Relaxed point defects in HoTa3O9 (P21/m)

Each is one defect in a periodic cell, named by the atoms that it adds and removes. Nearby atoms may have rearranged, and its site needn't be the most stable one. Unless it was free, the lattice is the bulk crystal's, which may come from another functional.

One interstitial Br atom (BrHo8O72Ta24, charge +4, atomic moments summing to 0.9 μB), loosely relaxed in HSE06:
105
Lattice="-0.3562 7.4311 8.2085 0.3562 7.4311 -8.2085 -10.4634 7.4311 0.0027" pbc="T T T"
O -8.445 14.442 -7.223
O -0.465 7.928 -6.461
O -5.682 10.641 -6.42
Ta -2.155 7.407 -5.792
Ta -2.154 11.172 -5.8
Ta -7.382 11.192 -5.657
Ta -7.465 14.811 -5.716
O -2.793 9.29 -5.637
O -6.735 13.014 -5.352
Ho -4.854 9.283 -4.648
Ho -10.058 16.719 -4.604
O -3.705 7.099 -4.367
O -8.894 11.461 -4.356
O -3.707 11.484 -4.375
O -8.916 14.55 -4.355
O -1.183 7.751 -3.86
O -1.184 10.823 -3.866
O -6.393 10.836 -3.837
O -6.405 15.185 -3.825
Ho 0.005 5.587 -3.571
Ho -5.308 13.077 -3.566
O -8.568 9.287 -2.836
O -3.329 9.289 -2.838
O -8.585 16.719 -2.831
Ta -2.762 7.396 -2.685
Ta -2.767 11.183 -2.703
O -7.336 13.011 -2.559
O -2.048 5.593 -2.538
Ta -7.887 11.091 -2.49
O -2.047 12.982 -2.539
Ta -7.873 14.927 -2.481
O -4.376 6.908 -1.757
O -9.606 11.645 -1.782
O -4.375 11.658 -1.758
O -9.629 14.415 -1.752
O -4.376 14.38 -1.75
O -9.623 19.029 -1.752
O -1.655 3.307 -0.977
O -6.876 7.846 -0.977
O -1.764 7.998 -0.952
O -1.745 10.601 -0.965
O -6.876 10.727 -0.98
O -6.867 15.28 -0.973
O -6.865 18.141 -0.981
O -4.796 9.277 -0.352
O -9.937 9.292 -0.208
O -4.616 16.715 -0.168
Br -2.513 9.319 -0.073
O -10.043 16.723 -0.126
Ta -5.309 7.292 0.029
Ta -10.428 7.441 -0.036
Ta -10.43 11.16 -0.035
Ta -5.31 11.264 0.023
Ta -5.207 14.911 -0.002
Ta -5.211 18.518 -0.002
O -0.546 5.595 0.147
Ta -10.292 14.803 0.079
Ta -10.281 18.661 0.082
O -5.797 5.527 0.23
O -5.773 13.033 0.239
O -0.54 12.987 0.153
O -3.534 7.234 0.941
O -3.506 11.284 0.915
O -3.563 4.163 0.971
O -8.799 11.571 0.984
O -8.712 14.417 0.989
O -3.561 14.411 0.979
O -8.699 19.033 0.989
O -0.821 3.221 1.742
O -6.073 7.9 1.765
O -0.824 7.866 1.791
O -6.069 10.67 1.764
O -0.815 10.714 1.794
O -6.041 15.36 1.787
Ta -7.819 11.195 2.492
Ta -7.743 14.814 2.547
Ta -2.549 7.352 2.554
O -8.357 9.288 2.582
Ta -2.54 11.22 2.561
O -8.344 16.72 2.582
O -3.087 9.284 2.663
O -1.887 5.547 2.85
O -1.889 13.028 2.848
O -7.092 12.994 2.853
Ho -5.197 9.285 3.571
Ho -10.417 16.715 3.571
O -4.041 11.489 3.848
O -9.253 14.546 3.85
O -4.043 7.088 3.855
O -9.27 11.457 3.851
O -1.534 7.726 4.374
O -6.76 10.823 4.378
O -1.536 10.844 4.367
O -6.75 15.17 4.371
Ho -0.352 5.562 4.638
Ho -5.661 12.936 4.639
O -3.702 9.288 5.376
O -7.689 12.995 5.649
Ta -3.008 7.495 5.745
Ta -8.226 11.079 5.724
Ta -3.011 11.079 5.747
Ta -8.239 14.915 5.722
O -9.961 14.367 6.429
O -4.733 11.623 6.456
O -2.014 7.838 7.236

One interstitial Br atom (BrHo8O72Ta24, charge +3), loosely relaxed in HSE06:
105
Lattice="-0.3562 7.4311 8.2085 0.3562 7.4311 -8.2085 -10.4634 7.4311 0.0027" pbc="T T T"
O -8.435 14.453 -7.219
O -0.498 7.891 -6.43
O -5.714 10.656 -6.447
Ta -2.226 7.369 -5.713
Ta -7.42 11.215 -5.729
Ta -2.246 11.202 -5.722
Ta -7.44 14.802 -5.721
O -2.795 9.277 -5.635
O -6.726 12.998 -5.36
Ho -4.802 9.314 -4.595
Ho -10.078 16.712 -4.648
O -3.696 11.446 -4.353
O -8.91 14.548 -4.372
O -3.683 7.109 -4.34
O -8.899 11.457 -4.334
O -1.179 7.743 -3.837
O -6.408 10.795 -3.809
O -1.171 10.816 -3.847
O -6.388 15.176 -3.849
Ho -0.023 5.589 -3.556
Ho -5.239 13.012 -3.554
O -8.585 16.72 -2.851
O -8.553 9.271 -2.826
O -3.336 9.284 -2.826
O -2.092 5.561 -2.573
O -7.329 12.998 -2.614
O -2.081 12.991 -2.587
Ta -2.658 7.473 -2.497
Ta -7.927 11.085 -2.548
Ta -2.603 11.085 -2.497
Ta -7.866 14.937 -2.51
O -4.376 6.945 -1.756
O -9.645 11.569 -1.785
O -4.366 11.615 -1.763
O -9.575 14.368 -1.759
O -4.354 14.405 -1.775
O -9.614 19.035 -1.748
O -1.795 3.233 -0.981
O -1.631 7.821 -0.978
O -6.875 7.89 -0.98
O -1.639 10.694 -0.978
O -6.861 15.274 -0.994
O -6.881 18.143 -0.979
O -7.001 10.979 -0.797
O -9.962 9.245 -0.212
O -4.682 9.29 -0.233
O -4.62 16.784 -0.221
Ta -0.168 3.579 -0.062
O -9.866 16.665 -0.117
Ta -5.25 3.769 0.001
Ta -5.244 7.386 0.012
Ta -0.043 7.388 -0.03
Ta -5.058 11.063 -0.005
O -5.818 13.074 0.006
Ta -0.023 14.789 0.035
Ta -5.142 15.021 -0.041
Ta -10.445 18.502 0.016
O -0.46 5.532 0.136
O -5.823 5.587 0.175
Br -7.673 12.651 0.241
O -0.503 12.952 0.203
O -3.604 4.169 0.995
O -3.567 7.037 0.966
O -3.551 11.607 1.003
O -8.603 14.226 0.99
O -3.601 14.418 0.999
O -8.786 18.974 1.002
O -8.997 11.439 1.066
O -0.912 3.178 1.745
O -0.787 7.849 1.773
O -6.062 7.921 1.757
O -0.826 10.628 1.792
O -6.042 10.693 1.76
O -6.055 15.356 1.759
Ta -2.559 7.361 2.477
Ta -2.526 11.191 2.522
O -8.344 9.292 2.589
O -3.109 9.281 2.557
Ta -7.728 11.168 2.597
Ta -7.715 14.878 2.634
O -8.381 16.704 2.567
O -1.868 5.556 2.836
O -7.092 13.016 2.942
O -1.869 13 2.853
Ho -5.168 9.243 3.561
Ho -10.436 16.688 3.582
O -4.027 7.095 3.818
O -4.049 11.454 3.837
O -9.266 11.469 3.865
O -9.265 14.548 3.867
O -6.776 10.794 4.347
O -1.519 7.742 4.353
O -1.545 10.821 4.361
O -6.749 15.192 4.381
Ho -0.373 5.563 4.61
Ho -5.595 13.014 4.661
O -3.71 9.274 5.336
Ta -2.976 7.481 5.707
Ta -3.07 11.094 5.674
O -7.658 12.996 5.66
Ta -8.268 11.09 5.751
Ta -8.272 14.878 5.781
O -4.771 11.652 6.424
O -9.972 14.341 6.454
O -2.018 7.803 7.233

One interstitial Br atom (BrHo8O72Ta24, charge +2, atomic moments summing to 0.9 μB), loosely relaxed in HSE06:
105
Lattice="-0.3562 7.4311 8.2085 0.3562 7.4311 -8.2085 -10.4634 7.4311 0.0027" pbc="T T T"
O -8.441 14.459 -7.203
O -5.721 10.638 -6.461
O -0.5 7.898 -6.425
Ta -2.224 7.371 -5.702
Ta -7.43 11.224 -5.717
Ta -2.243 11.201 -5.734
Ta -7.439 14.813 -5.709
O -2.809 9.276 -5.642
O -6.716 13.007 -5.365
Ho -10.071 16.72 -4.654
Ho -4.824 9.304 -4.602
O -3.697 7.108 -4.352
O -8.906 11.463 -4.351
O -3.693 11.451 -4.362
O -8.91 14.544 -4.361
O -1.162 10.81 -3.86
O -1.185 7.744 -3.839
O -6.396 10.822 -3.846
O -6.395 15.178 -3.836
Ho -0.017 5.575 -3.553
Ho -5.241 13.002 -3.555
O -8.583 9.274 -2.832
O -3.344 9.282 -2.846
O -8.581 16.714 -2.842
O -2.09 5.563 -2.576
O -7.32 12.993 -2.606
O -2.073 12.995 -2.591
Ta -2.663 7.477 -2.491
Ta -7.886 11.064 -2.52
Ta -2.593 11.081 -2.514
Ta -7.879 14.926 -2.495
O -4.384 6.92 -1.755
O -9.605 11.586 -1.758
O -4.336 11.591 -1.769
O -4.351 14.393 -1.768
O -9.609 19.052 -1.758
O -9.588 14.375 -1.748
O -1.748 3.257 -0.983
O -1.684 7.849 -0.975
O -6.863 7.872 -0.964
O -6.81 10.705 -1.012
O -1.647 10.718 -0.984
O -6.853 15.239 -0.977
O -6.869 18.115 -0.999
O -4.55 9.201 -0.212
O -9.946 9.262 -0.193
O -9.92 16.702 -0.172
O -4.591 16.769 -0.22
Ta -5.051 10.937 -0.05
O -5.748 12.994 -0.053
Ta -0.106 3.624 -0.045
Ta -5.261 3.753 0
Ta -5.246 7.347 0.017
Ta -0.061 7.411 -0.005
Ta -0.014 14.812 0.027
Ta -5.119 15.031 -0.038
Ta -10.449 18.531 0.014
O -0.509 5.555 0.124
O -5.842 5.558 0.181
O -0.517 12.979 0.194
Br -7.489 12.754 0.259
O -3.606 4.152 0.983
O -3.589 6.965 0.995
O -3.563 11.58 0.99
O -3.601 14.404 1.006
O -8.789 18.978 0.994
O -9.02 11.486 1.132
O -8.876 14.486 1.116
O -0.918 3.177 1.746
O -6.046 10.665 1.724
O -6.086 15.302 1.72
O -6.06 7.915 1.756
O -0.866 7.909 1.769
O -0.84 10.648 1.785
Ta -2.583 7.36 2.487
Ta -2.552 11.193 2.508
O -8.329 9.298 2.597
O -3.143 9.281 2.562
Ta -7.737 11.2 2.551
Ta -7.775 14.865 2.599
O -8.356 16.73 2.616
O -1.87 5.559 2.839
O -1.877 12.998 2.856
O -7.103 13.024 2.992
Ho -5.185 9.26 3.578
Ho -10.44 16.709 3.581
O -4.044 7.101 3.841
O -4.05 11.459 3.843
O -9.262 11.462 3.872
O -9.278 14.547 3.894
O -6.772 10.805 4.344
O -1.525 7.746 4.358
O -1.544 10.818 4.364
O -6.764 15.214 4.397
Ho -0.365 5.569 4.616
Ho -5.598 13.013 4.669
O -3.711 9.277 5.349
Ta -2.974 7.482 5.708
Ta -8.262 11.093 5.732
Ta -3.049 11.094 5.691
O -7.661 13 5.68
Ta -8.256 14.898 5.772
O -4.761 11.64 6.436
O -9.966 14.358 6.463
O -2.018 7.823 7.234

One interstitial Br atom (BrHo8O72Ta24, charge +1), loosely relaxed in HSE06:
105
Lattice="-0.3562 7.4311 8.2085 0.3562 7.4311 -8.2085 -10.4634 7.4311 0.0027" pbc="T T T"
O -8.432 14.469 -7.216
O -0.478 7.932 -6.434
O -5.7 10.644 -6.441
Ta -2.178 7.387 -5.71
O -2.782 9.295 -5.682
Ta -7.419 11.208 -5.704
Ta -2.2 11.198 -5.744
Ta -7.482 14.809 -5.688
O -6.734 13.011 -5.344
Ho -4.851 9.304 -4.674
Ho -10.083 16.723 -4.604
O -8.904 11.477 -4.36
O -3.674 11.512 -4.387
O -3.673 7.105 -4.334
O -8.924 14.537 -4.338
O -1.191 7.749 -3.875
O -1.168 10.834 -3.886
O -6.389 10.829 -3.844
O -6.388 15.186 -3.841
Ho -5.242 13.021 -3.589
Ho -0.024 5.601 -3.54
O -3.343 9.319 -3.027
O -8.565 9.291 -2.85
O -8.572 16.717 -2.829
O -2.119 5.6 -2.574
O -7.263 13 -2.563
O -2.121 13.029 -2.635
Ta -2.722 7.517 -2.506
Ta -7.874 11.099 -2.501
Ta -2.647 11.128 -2.542
Ta -7.835 14.923 -2.467
O -9.59 11.632 -1.775
O -4.429 6.901 -1.742
O -4.358 11.588 -1.708
O -9.493 14.319 -1.736
O -4.366 14.362 -1.733
O -9.516 19.112 -1.744
O -1.324 7.852 -1.231
O -1.439 10.914 -1.164
O -1.643 3.324 -0.997
O -6.888 7.845 -0.967
O -6.864 10.706 -0.994
O -6.833 15.303 -0.973
O -6.844 18.093 -0.997
Br -3.009 8.989 -0.299
O -9.925 9.302 -0.175
O -4.61 16.704 -0.166
O -9.899 16.741 -0.09
Ta -10.447 7.443 -0.003
O -4.77 9.269 0.014
Ta -10.446 11.158 -0.002
Ta -5.325 11.304 0.039
Ta -10.351 14.847 0.03
Ta -5.181 14.896 0.016
Ta -5.197 18.502 -0.009
Ta -10.377 18.618 0.022
Ta -5.355 7.208 0.064
O -5.922 5.478 0.195
O -0.508 5.587 0.179
O -0.489 13.029 0.231
O -5.852 13.051 0.221
O -3.576 4.14 0.968
O -3.601 11.537 0.991
O -8.787 11.569 0.991
O -8.709 14.432 0.983
O -3.577 14.403 1.018
O -8.723 19.035 0.986
O -3.741 6.834 1.162
O -0.86 7.882 1.745
O -0.835 3.241 1.757
O -6.119 7.891 1.772
O -6.096 10.683 1.776
O -0.847 10.675 1.755
O -6.049 15.358 1.78
Ta -2.579 7.344 2.519
Ta -7.825 11.208 2.512
Ta -2.565 11.212 2.493
Ta -7.77 14.817 2.517
O -8.377 9.295 2.603
O -3.131 9.283 2.598
O -8.359 16.725 2.584
O -1.844 5.571 2.85
O -1.863 13.002 2.848
O -7.094 13.007 2.862
Ho -5.199 9.292 3.563
Ho -10.429 16.724 3.561
O -4.041 11.471 3.842
O -9.265 14.54 3.846
O -4.052 7.138 3.877
O -9.274 11.473 3.862
O -1.534 7.758 4.364
O -6.746 10.83 4.364
O -1.531 10.835 4.367
O -6.754 15.192 4.371
Ho -5.605 12.99 4.632
Ho -0.364 5.573 4.651
O -3.722 9.305 5.377
O -7.641 13.009 5.642
Ta -3.011 7.512 5.723
Ta -8.205 11.084 5.729
Ta -2.999 11.112 5.716
Ta -8.231 14.917 5.719
O -9.958 14.39 6.435
O -4.737 11.626 6.46
O -2.008 7.839 7.227

One interstitial Br atom (BrHo8O72Ta24, atomic moments summing to 0.9 μB), loosely relaxed in HSE06:
105
Lattice="-0.3562 7.4311 8.2085 0.3562 7.4311 -8.2085 -10.4634 7.4311 0.0027" pbc="T T T"
O -8.5 14.497 -7.2
O -0.694 7.764 -6.762
O -5.733 10.632 -6.433
Ta -2.19 7.39 -5.703
Ta -7.444 11.188 -5.744
Ta -2.19 11.183 -5.703
Ta -7.519 14.764 -5.661
O -2.782 9.287 -5.614
O -6.719 12.983 -5.417
Br -9.676 16.72 -5.348
Ho -4.846 9.286 -4.671
O -8.918 11.442 -4.402
O -3.734 7.112 -4.347
O -3.733 11.462 -4.347
O -8.757 14.26 -4.274
O -6.429 10.803 -3.874
O -1.23 7.684 -3.83
O -1.23 10.889 -3.83
O -6.328 15.074 -3.778
Ho -0.04 5.551 -3.595
Ho -5.265 13 -3.605
O -8.607 9.286 -2.861
O -3.341 9.286 -2.847
O -8.366 16.718 -2.771
O -2.138 5.546 -2.592
Ho -0.118 9.287 -2.583
O -2.139 13.027 -2.593
Ta -2.785 7.412 -2.511
Ta -7.859 11.075 -2.511
Ta -2.785 11.161 -2.512
O -7.229 12.95 -2.488
Ta -7.788 14.851 -2.463
O -9.597 11.682 -1.858
O -9.637 14.542 -1.865
O -9.637 18.894 -1.864
O -4.458 6.914 -1.793
O -4.459 11.658 -1.793
O -4.379 14.394 -1.775
O -1.563 7.925 -1.171
O -1.562 10.649 -1.171
O -1.626 3.265 -1.119
O -6.927 7.881 -0.977
O -6.927 10.691 -0.978
O -6.899 15.245 -0.908
O -6.898 18.192 -0.907
O -9.959 16.718 -0.358
O -9.902 9.287 -0.303
O -4.739 9.286 -0.179
O -4.666 16.718 -0.182
Ta -10.449 11.128 -0.121
Ta -5.197 3.716 0.003
O -0.524 5.602 -0.002
Ta -5.286 7.428 0.046
Ta -5.286 11.144 0.046
O -0.523 12.972 -0.002
Ta -5.197 14.857 0.003
O -5.763 5.564 0.144
Ta -0.017 7.398 0.051
Ta -0.017 11.176 0.051
O -5.763 13.009 0.143
O -3.52 7.033 0.893
O -3.521 11.538 0.894
O -8.812 14.442 0.945
O -8.812 18.994 0.947
O -8.856 11.509 1.008
O -3.645 4.171 1.081
O -3.645 14.403 1.081
O -1.049 3.379 1.448
O -0.857 7.929 1.722
O -0.857 10.645 1.723
O -6.033 7.771 1.784
O -6.034 10.802 1.783
O -6.09 15.372 1.775
Ta -2.62 7.374 2.455
O -3.178 9.286 2.531
Ta -7.876 11.24 2.548
Ta -2.62 11.199 2.456
Ta -7.801 14.817 2.464
O -8.407 16.718 2.522
O -1.863 5.589 2.823
O -7.685 9.286 2.755
O -7.075 13.022 2.791
O -1.864 12.985 2.822
Ho -5.34 9.286 3.481
Ho -10.437 16.718 3.579
O -4.051 7.079 3.784
O -4.051 11.494 3.784
O -9.275 14.563 3.806
O -9.113 11.747 3.936
O -1.552 7.765 4.309
O -1.552 10.809 4.31
O -6.785 15.201 4.334
O -6.684 10.93 4.431
Ho -0.397 5.592 4.614
Ho -5.621 13.004 4.603
O -3.792 9.287 5.274
Ta -3.05 7.511 5.651
Ta -3.05 11.062 5.652
Ta -8.144 11.154 5.746
O -7.585 13.055 5.721
Ta -8.215 14.929 5.698
O -4.735 11.61 6.434
O -9.953 14.324 6.351
O -1.981 7.878 7.087
Ta -10.806 14.878 8.088

One interstitial Br atom (BrHo8O72Ta24, charge -1), loosely relaxed in HSE06:
105
Lattice="-0.3562 7.4311 8.2085 0.3562 7.4311 -8.2085 -10.4634 7.4311 0.0027" pbc="T T T"
O -8.495 14.507 -7.195
O -0.729 7.687 -6.815
O -5.741 10.639 -6.427
Ta -2.178 7.393 -5.697
Ta -7.452 11.211 -5.748
Ta -2.178 11.178 -5.697
O -2.777 9.286 -5.618
Ta -7.577 14.851 -5.619
O -6.782 13.004 -5.403
Br -9.644 16.719 -5.322
Ho -4.859 9.286 -4.688
O -8.928 11.431 -4.397
O -3.741 7.107 -4.349
O -3.741 11.466 -4.349
O -8.767 14.239 -4.23
O -6.427 10.81 -3.876
O -1.238 7.676 -3.833
O -1.238 10.897 -3.834
O -6.338 15.074 -3.759
Ho -0.042 5.544 -3.585
Ho -5.28 13.007 -3.629
O -8.599 9.287 -2.852
O -3.359 9.286 -2.856
O -8.336 16.718 -2.723
O -2.143 5.547 -2.593
Ho -0.101 9.287 -2.625
O -2.144 13.027 -2.593
Ta -2.801 7.412 -2.515
Ta -7.849 11.076 -2.509
Ta -2.802 11.161 -2.515
O -7.212 12.946 -2.467
Ta -7.785 14.847 -2.44
O -9.586 11.689 -1.863
O -9.642 14.546 -1.863
O -9.641 18.891 -1.863
O -4.465 6.907 -1.799
O -4.466 11.665 -1.8
O -4.376 14.404 -1.775
O -1.574 7.93 -1.18
O -1.573 10.644 -1.181
O -1.604 3.26 -1.145
O -6.927 7.887 -0.973
O -6.926 10.686 -0.974
O -6.901 15.248 -0.884
O -6.901 18.19 -0.883
O -9.961 16.718 -0.374
O -9.899 9.287 -0.306
O -4.754 9.287 -0.151
O -4.654 16.718 -0.177
Ta -10.429 11.131 -0.12
Ta -5.191 3.716 0.007
O -0.515 5.611 -0.037
Ta -0.026 7.406 0.037
Ta -0.026 11.168 0.037
O -0.515 12.963 -0.037
Ta -5.192 14.857 0.006
O -5.765 5.552 0.113
Ta -5.294 7.42 0.065
Ta -5.294 11.152 0.065
O -5.765 13.022 0.112
O -3.508 7.027 0.883
O -3.509 11.544 0.884
O -8.825 14.446 0.94
O -8.826 18.991 0.941
O -8.852 11.499 1.013
O -3.67 4.178 1.111
O -3.669 14.396 1.11
O -1.086 3.456 1.393
O -0.857 7.932 1.717
O -0.858 10.641 1.717
O -6.017 7.669 1.789
O -6.018 10.905 1.788
O -6.097 15.365 1.781
Ta -2.614 7.371 2.45
O -3.171 9.286 2.514
Ta -2.614 11.201 2.451
Ta -7.809 14.793 2.461
O -8.404 16.718 2.527
Ta -7.934 11.152 2.589
O -7.43 9.286 2.711
O -1.862 5.594 2.83
O -7.139 13.001 2.805
O -1.863 12.979 2.83
Ho -5.318 9.286 3.459
Ho -10.421 16.718 3.576
O -4.052 7.087 3.777
O -4.052 11.486 3.778
O -9.284 14.575 3.81
O -9.123 11.767 3.978
O -1.551 7.768 4.301
O -1.551 10.806 4.301
O -6.784 15.195 4.332
O -6.695 10.931 4.449
Ho -0.399 5.599 4.624
Ho -5.637 12.998 4.579
O -3.787 9.287 5.276
Ta -3.047 7.512 5.648
Ta -3.047 11.062 5.649
O -7.569 13.06 5.742
Ta -8.205 14.929 5.701
Ta -8.141 11.159 5.768
O -9.942 14.318 6.346
O -4.732 11.6 6.434
O -1.961 7.883 7.064
Ta -10.786 14.874 8.089
